Relaxed surfaces of N3Ti4Mg2 (R-3m)

Miller indices refer to the conventional cell with roughly a = 3.0 Å, c = 44.2 Å. A slab's termination, or an adsorbate's site, needn't be the most stable one. Unless it was free, the lattice is the bulk crystal's, which may come from another functional.

A (0001) slab (2 Mg, 3 N and 4 Ti atoms), relaxed in r2SCAN:
9
Lattice="3.0216 0 0 -1.5108 2.6168 0 0 0 26.7585" pbc="T T F"
Mg 0 0 7.338
Ti 0 1.745 9.823
N 1.511 0.872 10.93
Ti 0 0 12.139
N 0 1.745 13.379
Ti 1.511 0.872 14.62
N 0 0 15.829
Ti 0 1.745 16.935
Mg 1.511 0.872 19.421
